Relaxed point defects in Rb2PdGeO4 (P42/n)

Each is one defect in a periodic cell, named by the atoms that it adds and removes. Nearby atoms may have rearranged, and its site needn't be the most stable one. Unless it was free, the lattice is the bulk crystal's, which may come from another functional.

Ge in place of one O atom (Ge17O63Pd16Rb32, charge -4), loosely relaxed in r2SCAN:
128
Lattice="0 0 12.3563 14.7619 0 0 0 14.7619 0" pbc="T T T"
Pd 7.363 7.401 0.105
O 12.861 2.718 0.282
O 10.065 1.962 0.371
Pd 11.102 3.724 0.389
O 9.323 4.707 0.442
O 12.157 5.463 0.472
O 1.775 0.016 0.824
O 14.399 13.139 0.914
Rb 4.68 0.474 0.987
Rb 7.073 12.247 1.04
Ge 1.463 12.989 0.967
O 5.549 7.483 1.104
O 7.654 9.145 1.149
Ge 5.828 9.275 1.2
Rb 0.295 9.96 1.168
Rb 2.636 7.052 1.387
Rb 12.205 0.335 1.866
Ge 9.241 1.576 1.881
Rb 0.423 2.712 1.912
O 9.087 14.521 1.854
O 7.465 1.919 1.985
Ge 12.984 5.892 1.982
Rb 9.986 7.096 2.047
O 12.988 7.7 1.982
Rb 6.927 4.775 2.086
O 14.757 5.589 2.095
O 1.832 12.218 2.485
O 5.439 10.114 2.691
Pd 3.628 11.165 2.693
O 4.656 12.941 2.667
O 2.605 9.443 2.83
Pd 7.377 0.075 2.958
Pd 14.709 7.506 3.19
O 10.082 1.918 3.404
O 12.881 2.579 3.497
Pd 11.127 3.667 3.481
O 12.144 5.424 3.482
O 9.373 4.727 3.557
Rb 13.842 12.216 3.807
Rb 2.543 0.127 3.921
O 7.345 13.018 3.908
O 5.688 0.374 4.088
O 14.615 9.266 4.108
Rb 7.916 10.058 4.082
Ge 5.56 13.307 4.146
Rb 4.824 7.811 4.282
O 1.574 7.397 4.364
Ge 1.749 9.314 4.455
O 0.338 1.592 5.046
Ge 13.294 1.755 5.008
Rb 10.018 14.309 4.987
Rb 7.643 2.52 5.067
Rb 14.528 4.843 5.067
Ge 8.958 5.497 5.09
O 7.141 5.648 5.08
Rb 12.122 7.811 5.142
Ge 1.961 11.842 5.11
O 12.927 14.749 5.132
O 9.284 7.266 5.287
Pd 4.011 10.97 5.744
O 4.994 12.839 5.725
O 3.011 9.172 5.802
O 5.997 9.963 5.964
Pd 14.754 14.648 6.232
Pd 7.464 7.281 6.318
O 12.878 2.618 6.5
O 10.037 1.857 6.589
Pd 11.108 3.613 6.565
O 9.333 4.605 6.579
O 12.165 5.372 6.637
Rb 4.597 0.317 7.237
Rb 2.696 6.949 7.256
O 5.626 7.331 7.288
Rb 7.163 12.171 7.312
Ge 1.454 12.724 7.326
O 1.745 14.597 7.288
Rb 0.162 9.783 7.374
Ge 6.038 9.102 7.48
O 14.366 13.078 7.486
O 7.823 8.776 7.719
Rb 12.198 0.209 8.144
Ge 9.213 1.495 8.106
Rb 0.451 2.586 8.127
O 7.425 1.797 8.2
Rb 6.926 4.689 8.192
Ge 12.931 5.793 8.167
O 13.071 7.611 8.188
O 9.084 14.443 8.204
O 14.709 5.488 8.337
Rb 9.997 7.074 8.264
O 5.452 9.944 8.916
Pd 3.662 11.002 8.888
O 1.899 12.046 8.942
O 4.692 12.77 8.875
O 2.649 9.239 8.967
Pd 7.341 0.002 9.248
Pd 14.76 7.313 9.331
O 10.012 1.943 9.62
O 12.773 2.697 9.586
Pd 11.01 3.711 9.658
O 12.044 5.453 9.666
O 9.241 4.749 9.78
Rb 2.489 14.465 10.2
O 5.599 0.298 10.301
O 0.021 9.128 10.338
Rb 14.25 12.067 10.317
O 7.288 12.979 10.301
Rb 7.834 10.017 10.442
Ge 5.49 13.234 10.376
O 1.688 7.037 10.46
Rb 4.799 7.624 10.454
Ge 1.814 8.86 10.475
O 0.26 1.79 11.092
Ge 13.202 1.911 11.098
O 12.887 0.132 11.214
Rb 10.01 14.313 11.22
Rb 7.633 2.553 11.259
Rb 14.558 4.847 11.325
Ge 8.866 5.546 11.308
Rb 12.115 7.828 11.333
O 7.052 5.655 11.403
O 9.179 7.325 11.442
O 1.886 12.089 11.864
O 4.692 12.847 11.897
O 2.615 9.3 11.981
O 5.418 10.074 12.031
Pd 3.65 11.079 11.955
Pd 14.72 0.077 12.189

Ge in place of one O atom (Ge17O63Pd16Rb32, charge +1, atomic moments summing to 0.9 μB), loosely relaxed in r2SCAN:
128
Lattice="0 0 12.3563 14.7619 0 0 0 14.7619 0" pbc="T T T"
Pd 0.125 0.085 0.075
O 12.922 2.707 0.347
O 10.198 1.828 0.389
Pd 11.113 3.645 0.371
O 9.314 4.588 0.357
O 12.034 5.453 0.386
O 5.489 7.239 0.839
Rb 7.432 12.092 0.843
O 1.977 0.178 0.989
Rb 4.914 0.357 0.985
Rb 2.601 6.95 1.067
Ge 5.725 9.014 1.102
Rb 0.049 10.103 1.079
O 7.541 8.968 1.152
Ge 1.729 13.182 1.281
O 14.692 13.223 1.413
O 7.561 1.668 1.808
Ge 9.361 1.454 1.888
Rb 7.001 4.608 1.948
O 14.632 5.657 1.899
Ge 12.824 5.869 1.895
Rb 12.345 0.351 2.029
Rb 0.417 2.78 1.987
Rb 9.816 7.068 2.02
O 12.861 7.695 1.965
O 9.334 14.394 2.041
O 4.979 9.432 2.651
Pd 3.895 11.107 2.759
O 5.522 12.214 2.766
O 2.698 12.821 2.79
Pd 14.629 7.442 2.932
Pd 7.528 14.721 2.969
O 2.063 10.179 3.08
O 10.069 1.941 3.437
O 12.079 5.448 3.443
Pd 11.073 3.693 3.5
O 12.88 2.677 3.566
O 9.285 4.724 3.564
O 5.67 0.272 3.761
O 1.722 7.255 3.841
Rb 7.381 10.066 4.109
O 14.487 9.1 4.156
Ge 1.716 11.861 4.214
Ge 5.737 13.266 4.196
Rb 2.848 0.501 4.315
Ge 1.513 8.968 4.337
Rb 4.617 7.425 4.443
Rb 13.275 12.164 4.412
O 7.543 13.181 4.366
O 13.047 0.074 5.133
Ge 13.314 1.868 5.071
Rb 7.747 2.475 5.067
Rb 14.395 4.926 5.061
Ge 8.853 5.514 5.083
Rb 11.971 7.759 5.057
Rb 10.067 14.377 5.082
O 0.37 1.785 5.165
O 7.034 5.598 5.177
O 9.112 7.302 5.215
O 4.758 13.099 5.626
O 2.23 9.321 5.875
O 5.198 10.073 5.876
Pd 3.356 11.377 5.915
Pd 0.17 14.677 6.048
Pd 7.3 7.362 6.221
O 10.066 1.906 6.624
O 12.864 2.692 6.569
Pd 11.088 3.687 6.593
O 9.313 4.664 6.569
O 12.124 5.472 6.645
O 14.758 12.818 6.85
O 1.935 14.625 7.069
O 5.487 7.421 7.237
Rb 7.075 12.186 7.224
Ge 1.84 12.778 7.168
O 7.56 9.115 7.261
Ge 5.734 9.228 7.313
Rb 4.807 0.413 7.441
Rb 2.568 7.062 7.457
Rb 0.059 9.994 7.499
Rb 12.306 0.327 8.107
Ge 9.283 1.462 8.14
Rb 0.427 2.697 8.144
Rb 7.001 4.646 8.202
Ge 12.911 5.887 8.166
Rb 9.885 7.046 8.181
O 9.189 14.402 8.193
O 7.492 1.721 8.272
O 14.71 5.649 8.286
O 12.991 7.708 8.277
O 5.338 9.971 8.869
Pd 3.627 11.083 8.932
O 1.923 12.214 8.877
O 4.714 12.792 8.91
O 2.556 9.374 9.023
Pd 7.461 14.669 9.276
Pd 14.709 7.423 9.369
O 10.137 1.872 9.632
O 12.882 2.588 9.695
Pd 11.118 3.645 9.664
O 9.358 4.679 9.697
O 12.097 5.42 9.661
Rb 4.777 7.578 10.314
Rb 7.709 9.889 10.271
O 7.374 12.839 10.26
Rb 2.609 14.519 10.337
O 5.737 0.209 10.36
O 14.741 9.22 10.439
Ge 5.592 13.154 10.404
O 1.676 7.125 10.458
Ge 1.772 8.942 10.548
Rb 14.497 12.196 10.477
O 0.368 1.7 11.223
Ge 13.306 1.824 11.22
Ge 8.934 5.458 11.218
O 7.11 5.569 11.21
Rb 10.184 14.306 11.201
Rb 7.763 2.451 11.254
Rb 14.451 4.857 11.274
Rb 12.026 7.792 11.263
O 13.065 0.031 11.435
O 9.189 7.251 11.369
O 4.846 12.741 11.948
O 5.387 9.964 12.005
O 2.528 9.377 12.084
Pd 3.7 11.06 12.056
O 2.011 12.165 12.232
Pd 7.341 7.271 12.31

Ge in place of one O atom (Ge17O63Pd16Rb32, charge -1, atomic moments summing to 0.5 μB), loosely relaxed in r2SCAN:
128
Lattice="0 0 12.3563 14.7619 0 0 0 14.7619 0" pbc="T T T"
O 10.074 1.936 0.418
O 12.821 2.802 0.401
Pd 11.026 3.745 0.417
O 9.219 4.672 0.368
O 11.986 5.562 0.476
O 1.887 14.695 0.915
O 5.506 7.389 1.031
Rb 0.26 9.986 1.047
Rb 7.146 12.154 1.023
Ge 1.554 12.92 1.048
O 14.502 13.076 1.008
Rb 4.769 0.34 1.11
Rb 2.58 6.995 1.124
O 7.651 9.025 1.09
Ge 5.832 9.172 1.146
Ge 9.328 1.484 1.947
Rb 0.422 2.913 1.86
Rb 6.909 4.606 1.997
O 14.587 5.734 2.035
Ge 12.794 5.993 1.983
Rb 9.775 7.048 2.02
O 12.901 7.819 2.025
O 9.275 14.421 1.989
Rb 12.405 0.452 2.11
O 7.532 1.711 2.069
O 1.955 12.098 2.556
O 2.641 9.324 2.703
O 5.44 9.945 2.676
Pd 3.711 11.037 2.657
O 4.824 12.737 2.674
Pd 14.657 7.522 3.068
Pd 7.532 14.654 3.059
O 10.156 1.926 3.445
O 12.883 2.863 3.549
Pd 11.069 3.748 3.505
O 9.218 4.673 3.516
O 11.96 5.586 3.487
O 7.464 12.817 4.04
O 5.816 0.176 4.133
O 1.612 7.154 4.133
O 0.018 9.314 4.113
Rb 2.763 14.194 4.129
Rb 4.758 7.616 4.193
Ge 1.797 8.963 4.218
Rb 7.781 9.938 4.178
Rb 14.428 12.259 4.237
Ge 5.682 13.123 4.178
Ge 8.82 5.459 5.035
Rb 10.345 14.422 5.05
O 13.262 0.315 5.086
Ge 13.525 2.126 5.055
Rb 7.737 2.408 5.089
O 6.997 5.586 5.094
O 9.107 7.252 5.136
Rb 11.949 7.877 5.1
Ge 1.229 2.155 5.242
Rb 14.356 5.219 5.183
O 2.626 9.296 5.736
O 4.862 12.741 5.691
O 5.457 9.979 5.795
Pd 3.721 11.033 5.777
O 1.976 12.065 5.827
Pd 0.273 0.153 6.226
Pd 7.316 7.305 6.17
O 9.237 4.627 6.539
O 10.122 1.891 6.639
O 12.896 2.844 6.584
Pd 11.075 3.72 6.588
O 11.979 5.568 6.671
Rb 4.721 0.347 7.208
O 5.521 7.382 7.214
Rb 2.589 6.953 7.274
O 7.67 9.019 7.255
Ge 5.852 9.165 7.315
Rb 0.253 9.915 7.26
Rb 7.148 12.155 7.264
O 14.452 12.887 7.325
Ge 1.487 12.848 7.356
O 1.941 14.596 7.419
Rb 12.406 0.417 8.098
Ge 9.3 1.463 8.137
Rb 6.901 4.599 8.122
O 7.506 1.736 8.226
Ge 12.793 5.94 8.187
Rb 9.784 7.031 8.19
O 9.19 14.406 8.193
O 14.579 5.653 8.304
O 12.924 7.761 8.267
Rb 0.437 2.848 8.443
O 5.478 9.969 8.833
O 1.941 11.994 8.842
O 2.688 9.25 8.898
Pd 3.707 11.009 8.857
O 4.734 12.769 8.866
Pd 7.442 14.695 9.243
Pd 14.672 7.445 9.312
O 10.094 1.897 9.657
Pd 11.014 3.702 9.689
O 9.201 4.67 9.701
O 11.95 5.51 9.684
O 12.807 2.734 9.762
O 5.709 0.248 10.307
O 0.043 9.252 10.316
Rb 14.351 12.144 10.305
O 7.357 12.885 10.265
Rb 2.574 14.42 10.289
O 1.639 7.09 10.365
Rb 4.793 7.635 10.353
Ge 1.823 8.908 10.403
Rb 7.773 9.974 10.365
Ge 5.567 13.193 10.366
Ge 8.802 5.484 11.209
O 0.292 1.834 11.308
Ge 13.231 1.933 11.272
Rb 7.7 2.444 11.263
Rb 14.333 4.977 11.33
O 6.981 5.599 11.271
O 9.088 7.274 11.302
Rb 11.961 7.859 11.269
Rb 10.146 14.346 11.271
O 12.967 0.147 11.387
O 2.648 9.288 11.913
Pd 3.705 11.045 11.932
O 1.946 12.052 11.914
O 4.772 12.799 11.888
O 5.459 10.023 11.997
Pd 0.042 0.063 12.333
Pd 7.302 7.317 12.352

Ge in place of one O atom (Ge17O63Pd16Rb32, charge -3, atomic moments summing to 0.6 μB), loosely relaxed in r2SCAN:
128
Lattice="0 0 12.3563 14.7619 0 0 0 14.7619 0" pbc="T T T"
Pd 7.359 7.404 0.096
O 12.868 2.734 0.287
O 10.077 1.978 0.365
Pd 11.107 3.738 0.395
O 9.327 4.716 0.45
O 12.152 5.49 0.475
O 1.783 0.009 0.872
Rb 4.703 0.501 0.976
Rb 7.081 12.254 1.029
Ge 1.471 12.988 1.031
O 14.411 13.128 0.965
O 5.546 7.486 1.096
O 7.644 9.149 1.133
Rb 0.279 9.94 1.14
Ge 5.82 9.278 1.187
Rb 2.644 6.997 1.324
Rb 12.218 0.355 1.881
Ge 9.255 1.591 1.875
Rb 0.443 2.732 1.917
O 9.101 14.536 1.85
O 7.478 1.921 1.978
Ge 12.954 5.909 1.995
O 12.993 7.72 2.025
Rb 6.905 4.763 2.078
O 14.73 5.61 2.114
Rb 9.95 7.112 2.057
O 1.854 12.246 2.571
O 5.419 10.112 2.682
Pd 3.631 11.168 2.684
O 4.645 12.94 2.666
O 2.607 9.428 2.794
Pd 7.392 0.079 2.941
Pd 14.719 7.473 3.179
O 10.09 1.929 3.4
O 12.88 2.61 3.491
Pd 11.117 3.683 3.486
O 12.122 5.445 3.495
O 9.361 4.735 3.557
Rb 13.812 12.196 3.822
O 7.352 13.017 3.884
Rb 2.554 0.072 3.987
O 5.697 0.373 4.069
O 14.694 9.238 4.138
Rb 7.906 10.057 4.093
Ge 5.574 13.313 4.129
O 1.623 7.295 4.299
Rb 4.865 7.763 4.283
Ge 1.788 9.161 4.379
O 0.33 1.62 5.045
Ge 13.282 1.778 4.996
Rb 10.019 14.311 4.971
O 12.936 0.003 5.111
Rb 7.645 2.524 5.054
Rb 14.522 4.835 5.071
Ge 8.951 5.497 5.093
O 7.135 5.657 5.089
Rb 12.106 7.801 5.148
Ge 1.934 11.741 5.208
O 9.271 7.268 5.299
Pd 4.03 10.981 5.712
O 4.984 12.849 5.704
O 2.953 9.192 5.765
O 5.951 9.962 5.963
Pd 14.752 14.677 6.191
Pd 7.454 7.283 6.319
O 12.871 2.622 6.499
O 10.035 1.849 6.588
Pd 11.098 3.612 6.571
O 9.324 4.6 6.578
O 12.152 5.374 6.644
Rb 4.649 0.343 7.24
Rb 2.687 6.939 7.266
O 5.61 7.336 7.286
Rb 7.162 12.165 7.314
Ge 1.466 12.808 7.324
O 1.75 14.646 7.263
Rb 0.113 9.826 7.387
O 14.387 13.076 7.423
Ge 6.02 9.103 7.484
O 7.806 8.795 7.696
Rb 12.206 0.231 8.134
Ge 9.213 1.489 8.105
Rb 0.442 2.608 8.126
O 7.424 1.784 8.2
Rb 6.942 4.678 8.189
Ge 12.927 5.792 8.169
O 13.067 7.611 8.194
O 9.086 14.437 8.212
O 14.709 5.495 8.326
Rb 9.978 7.06 8.264
O 2.642 9.246 8.947
O 5.436 9.944 8.919
Pd 3.655 11.005 8.872
O 1.893 12.063 8.897
O 4.681 12.769 8.865
Pd 0.001 7.316 9.321
Pd 7.343 14.755 9.251
O 10.013 1.94 9.617
O 12.78 2.678 9.599
Pd 11.019 3.704 9.667
O 12.054 5.445 9.673
O 9.251 4.748 9.786
O 5.595 0.286 10.291
O 0.03 9.132 10.33
O 7.28 12.963 10.292
Rb 2.497 14.476 10.251
O 1.699 7.038 10.44
Rb 7.824 10.015 10.445
Rb 14.269 12.081 10.351
Ge 5.484 13.224 10.369
Rb 4.808 7.607 10.453
Ge 1.822 8.858 10.464
O 0.273 1.774 11.125
Ge 13.215 1.906 11.116
O 12.906 0.123 11.248
Rb 10.022 14.328 11.225
Rb 7.64 2.553 11.26
Rb 14.547 4.857 11.325
Ge 8.874 5.547 11.311
Rb 12.099 7.826 11.311
O 7.059 5.661 11.4
O 9.175 7.329 11.445
O 1.881 12.082 11.927
O 4.685 12.844 11.892
O 2.613 9.295 11.975
O 5.412 10.075 12.017
Pd 3.646 11.075 11.957
Pd 14.73 0.068 12.226

Ge in place of one Rb atom (Ge17O64Pd16Rb31, charge +1), loosely relaxed in r2SCAN:
128
Lattice="0 0 12.3563 14.7619 0 0 0 14.7619 0" pbc="T T T"
Pd 7.346 7.417 0.032
O 1.757 11.694 0.063
O 12.824 2.701 0.36
Pd 11.037 3.684 0.412
O 9.274 4.688 0.39
O 12.047 5.455 0.419
O 10.012 1.913 0.475
O 1.858 14.681 0.762
Ge 1.164 9.961 0.902
Rb 2.645 6.693 0.965
O 5.499 7.504 0.993
Rb 4.739 0.398 1.096
O 7.62 9.179 1.071
Ge 5.807 9.284 1.071
Rb 7.126 12.278 1.109
O 14.407 13.193 1.16
Ge 1.426 13.02 1.269
Rb 0.349 2.671 1.947
O 14.679 5.623 1.907
Ge 12.868 5.826 1.931
Rb 12.211 0.279 1.986
Ge 9.219 1.498 1.991
Rb 7.006 4.706 2.041
Rb 9.902 7.079 2.023
O 9.065 14.441 2.011
O 7.435 1.808 2.13
O 12.897 7.637 2.066
O 2.414 9.7 2.392
O 5.334 10.117 2.55
Pd 3.678 11.305 2.667
O 1.999 12.459 2.823
O 4.803 12.936 2.807
Pd 14.745 7.446 2.881
Pd 7.397 0.009 3.161
O 10.073 1.866 3.498
Pd 11.107 3.607 3.517
O 9.359 4.682 3.54
O 12.145 5.338 3.466
O 12.875 2.547 3.563
O 1.877 7.226 3.715
Ge 1.802 9.004 3.987
O 0.027 9.197 4.032
Rb 4.886 7.701 4.092
Rb 7.775 10.066 4.106
Rb 14.328 12.106 4.186
O 7.375 12.971 4.209
O 5.733 0.342 4.34
Ge 5.598 13.29 4.351
Rb 2.633 14.621 4.426
Ge 8.928 5.493 5.042
Rb 12.114 7.748 5.02
Ge 13.265 1.776 5.098
Rb 7.691 2.518 5.133
Rb 14.429 4.826 5.054
O 7.105 5.641 5.058
O 9.225 7.281 5.141
Rb 10.069 14.335 5.119
O 0.32 1.667 5.209
O 12.981 14.751 5.24
O 2.707 9.328 5.454
O 5.487 10.089 5.726
Pd 3.723 11.089 5.751
O 4.758 12.848 5.836
O 1.948 12.059 5.872
Pd 7.406 7.375 6.118
Pd 0.009 14.696 6.281
O 12.808 2.635 6.575
Pd 11.043 3.636 6.598
O 9.294 4.663 6.563
O 12.087 5.4 6.574
O 9.981 1.873 6.696
Rb 2.724 7.054 7.139
O 5.582 7.473 7.116
O 7.72 9.115 7.176
Ge 5.908 9.256 7.233
Rb 0.31 9.874 7.161
Rb 7.156 12.244 7.328
O 14.476 12.955 7.342
O 1.814 14.64 7.32
Rb 4.777 0.43 7.358
Ge 1.533 12.848 7.404
Ge 12.89 5.824 8.079
O 13.102 7.641 8.052
Rb 12.197 0.285 8.221
Ge 9.191 1.502 8.226
Rb 0.376 2.645 8.185
Rb 6.991 4.702 8.151
O 14.678 5.5 8.2
Rb 9.915 7.09 8.164
O 9.07 14.447 8.344
O 7.4 1.782 8.362
O 5.514 10.045 8.762
O 2.802 9.227 8.945
Pd 3.728 11.038 8.888
O 1.938 12.034 8.924
O 4.674 12.819 8.92
Pd 0.017 7.315 9.158
Pd 7.337 14.743 9.393
O 12.04 5.508 9.598
O 10.03 1.969 9.711
O 12.776 2.697 9.69
Pd 11.023 3.741 9.679
O 9.26 4.788 9.729
O 0.076 9.158 10.129
Rb 4.937 7.623 10.244
O 1.724 6.999 10.328
Ge 1.815 8.797 10.334
Rb 2.521 14.583 10.263
O 5.579 0.255 10.447
Rb 7.829 10.039 10.351
Rb 14.309 12.006 10.436
O 7.262 12.922 10.39
Ge 5.473 13.197 10.451
O 0.249 1.721 11.149
Ge 13.186 1.88 11.191
Rb 14.391 4.863 11.227
O 12.894 0.094 11.337
Rb 7.664 2.562 11.328
Ge 8.871 5.562 11.26
O 7.05 5.693 11.328
Rb 12.176 7.839 11.327
Rb 10.03 14.355 11.298
O 9.167 7.346 11.408
O 5.425 10.059 11.865
O 4.622 12.764 11.948
O 2.49 9.249 11.976
Pd 3.669 10.994 11.99
Pd 14.737 0.025 12.251

Ge in place of one Pd atom (Ge17O64Pd15Rb32, charge +2), loosely relaxed in r2SCAN:
128
Lattice="0 0 12.3563 14.7619 0 0 0 14.7619 0" pbc="T T T"
Pd 14.758 0.01 0.029
Ge 11.068 3.692 0.035
Pd 7.383 7.372 0.027
O 12.693 2.783 0.204
O 9.444 4.6 0.203
O 10.173 2.119 0.533
O 11.966 5.263 0.534
O 5.588 7.444 1.026
O 1.791 14.699 1.026
Rb 4.676 0.391 1.09
Rb 2.703 6.99 1.091
O 7.683 9.091 1.072
Ge 5.859 9.241 1.13
Rb 0.311 9.911 1.06
Rb 7.069 12.232 1.059
Ge 1.52 12.902 1.13
O 14.458 13.052 1.072
O 12.98 7.588 1.916
O 9.161 14.556 1.913
Ge 9.263 1.598 1.988
O 7.487 1.893 2.027
Rb 0.415 2.62 2.044
Rb 6.961 4.761 2.045
O 14.654 5.488 2.028
Ge 12.879 5.784 1.989
Rb 12.246 0.207 2.071
Rb 9.895 7.174 2.068
O 5.462 10.041 2.643
O 1.917 12.101 2.643
O 2.686 9.305 2.688
Pd 3.69 11.071 2.672
O 4.693 12.837 2.687
Pd 7.409 0.043 3.014
Pd 14.732 7.339 3.016
O 10.078 1.941 3.512
O 12.819 2.659 3.539
Pd 11.07 3.691 3.534
O 9.321 4.722 3.538
O 12.062 5.44 3.512
O 0.028 9.146 4.013
O 7.351 12.998 4.013
O 5.698 0.316 4.098
O 1.681 7.065 4.099
Rb 4.837 7.699 4.174
Ge 1.824 8.886 4.174
Rb 7.772 10.08 4.193
Rb 14.368 12.064 4.193
Ge 5.556 13.256 4.173
Rb 2.542 14.444 4.173
O 0.281 1.757 5.108
Ge 13.228 1.862 5.065
Rb 7.645 2.51 5.138
Rb 14.495 4.87 5.138
Ge 8.913 5.52 5.064
O 7.098 5.625 5.107
Rb 12.134 7.778 5.124
Rb 10.006 14.365 5.124
O 12.928 0.078 5.158
O 9.212 7.303 5.156
O 2.608 9.309 5.693
Pd 3.69 11.072 5.746
O 4.772 12.834 5.693
O 5.442 10.054 5.78
O 1.937 12.089 5.78
Pd 14.753 0.004 6.161
Pd 7.388 7.377 6.16
O 12.819 2.683 6.586
O 9.321 4.699 6.585
O 10.043 1.94 6.709
Pd 11.07 3.691 6.674
O 12.098 5.441 6.71
O 5.585 7.439 7.176
O 7.685 9.107 7.223
O 14.457 13.036 7.224
O 1.794 14.704 7.177
Rb 4.699 0.378 7.27
Rb 2.678 7.003 7.27
Ge 5.864 9.231 7.288
Rb 0.316 9.916 7.276
Rb 7.064 12.227 7.274
Ge 1.516 12.912 7.288
Rb 0.432 2.644 8.129
Rb 6.946 4.738 8.129
Rb 9.923 7.182 8.15
Rb 12.219 0.2 8.152
Ge 9.228 1.535 8.217
Ge 12.913 5.846 8.217
O 7.451 1.835 8.317
O 14.69 5.546 8.318
O 12.993 7.657 8.286
O 9.149 14.486 8.285
O 5.459 10.031 8.804
Pd 3.689 11.07 8.845
O 1.92 12.109 8.803
O 2.684 9.307 8.877
O 4.694 12.834 8.876
Pd 7.378 0.005 9.303
Pd 0.001 7.376 9.304
O 10.044 1.969 9.749
O 12.797 2.648 9.686
O 9.344 4.734 9.684
O 12.097 5.412 9.749
Pd 11.071 3.691 9.797
O 5.639 0.3 10.34
O 1.74 7.081 10.342
Rb 4.854 7.7 10.343
O 0.073 9.186 10.295
O 7.306 12.958 10.294
Rb 2.525 14.442 10.342
Ge 1.865 8.904 10.393
Rb 7.77 10.061 10.356
Rb 14.371 12.082 10.356
Ge 5.513 13.239 10.391
Ge 13.272 1.817 11.165
Ge 8.868 5.565 11.162
O 0.299 1.769 11.312
Rb 7.496 2.518 11.311
Rb 14.645 4.863 11.312
O 7.08 5.613 11.309
O 9.196 7.316 11.348
Rb 12.137 7.787 11.329
Rb 10.004 14.356 11.329
O 12.944 0.067 11.351
O 2.664 9.302 11.908
Pd 3.689 11.071 11.944
O 4.715 12.841 11.906
O 5.456 10.064 11.974
O 1.923 12.08 11.974

Ge in place of one Pd atom (Ge17O64Pd15Rb32, charge +1, atomic moments summing to 0.9 μB), loosely relaxed in r2SCAN:
128
Lattice="0 0 12.3563 14.7619 0 0 0 14.7619 0" pbc="T T T"
Pd 0.011 -0.001 0.014
Pd 7.367 7.382 0.013
O 12.773 2.728 0.272
O 9.367 4.654 0.269
O 10.147 2.091 0.564
O 11.993 5.291 0.564
O 5.573 7.451 1.031
O 1.806 14.691 1.031
Rb 4.688 0.4 1.094
Rb 2.691 6.981 1.095
O 7.684 9.099 1.078
Ge 5.862 9.243 1.133
Rb 0.305 9.905 1.069
Rb 7.076 12.238 1.068
Ge 1.517 12.899 1.132
O 14.457 13.044 1.078
Rb 12.244 0.276 2.032
Ge 9.255 1.585 2.012
Rb 0.392 2.637 2.018
Rb 6.986 4.746 2.018
Ge 12.885 5.797 2.012
Rb 9.896 7.106 2.029
O 13 7.611 1.968
O 9.141 14.533 1.967
O 7.47 1.87 2.066
O 14.67 5.511 2.067
O 5.465 10.048 2.646
O 1.913 12.094 2.645
O 2.694 9.302 2.697
Pd 3.69 11.071 2.673
O 4.685 12.841 2.696
Pd 7.394 0.03 3.049
Pd 14.747 7.351 3.05
O 10.066 1.939 3.539
O 12.825 2.661 3.55
Pd 11.07 3.691 3.538
O 9.316 4.721 3.548
O 12.074 5.442 3.539
O 0.046 9.165 4.044
O 7.333 12.979 4.044
O 5.674 0.311 4.128
O 1.704 7.07 4.128
Rb 4.848 7.694 4.171
Ge 1.837 8.891 4.19
Rb 7.784 10.066 4.189
Rb 14.357 12.076 4.189
Ge 5.541 13.252 4.189
Rb 2.531 14.449 4.171
O 0.288 1.744 5.114
Ge 13.233 1.858 5.068
Rb 7.646 2.525 5.127
Rb 14.494 4.855 5.128
Ge 8.908 5.523 5.066
O 7.09 5.637 5.112
Rb 12.117 7.784 5.112
Rb 10.024 14.359 5.112
O 12.937 0.073 5.164
O 9.203 7.309 5.162
O 2.623 9.308 5.71
O 4.756 12.835 5.709
O 5.446 10.059 5.787
Pd 3.689 11.072 5.753
O 1.932 12.084 5.786
Pd 14.754 -0.001 6.171
Pd 7.386 7.382 6.17
O 12.825 2.682 6.584
Pd 11.07 3.691 6.63
O 9.315 4.7 6.582
O 10.035 1.936 6.665
O 12.105 5.446 6.665
O 5.58 7.445 7.184
O 7.686 9.114 7.232
O 14.455 13.029 7.233
O 1.799 14.698 7.185
Rb 4.705 0.387 7.27
Rb 2.674 6.993 7.272
Ge 5.865 9.235 7.295
Rb 0.308 9.912 7.273
Rb 7.072 12.231 7.27
Ge 1.514 12.908 7.295
Rb 0.431 2.654 8.141
Rb 6.948 4.729 8.14
Rb 12.215 0.238 8.169
Ge 9.218 1.521 8.168
Ge 12.924 5.862 8.167
Rb 9.926 7.144 8.167
O 13.021 7.676 8.234
O 9.122 14.468 8.234
O 7.436 1.814 8.276
O 14.705 5.567 8.277
O 5.462 10.036 8.811
Pd 3.69 11.071 8.849
O 1.918 12.106 8.81
O 2.686 9.307 8.885
O 4.694 12.836 8.883
Pd 7.377 0.001 9.291
Pd 0.003 7.381 9.292
O 10.04 1.956 9.683
O 12.835 2.624 9.674
Pd 11.07 3.691 9.7
O 9.305 4.759 9.671
O 12.101 5.426 9.683
O 5.644 0.303 10.346
O 1.735 7.077 10.347
Rb 4.855 7.691 10.344
O 0.071 9.186 10.297
O 7.309 12.957 10.297
Rb 2.524 14.451 10.343
Ge 1.861 8.899 10.397
Rb 7.782 10.052 10.36
Rb 14.359 12.09 10.36
Ge 5.518 13.243 10.396
Ge 13.289 1.828 11.181
Ge 8.85 5.555 11.179
O 12.97 0.058 11.333
O 0.331 1.736 11.282
Rb 7.579 2.518 11.307
Rb 14.56 4.863 11.307
O 7.047 5.646 11.279
O 9.17 7.324 11.332
Rb 12.11 7.734 11.327
Rb 10.031 14.41 11.328
O 2.664 9.299 11.911
Pd 3.69 11.071 11.943
O 4.716 12.844 11.91
O 5.458 10.07 11.978
O 1.921 12.073 11.977
Ge 11.07 3.691 12.302
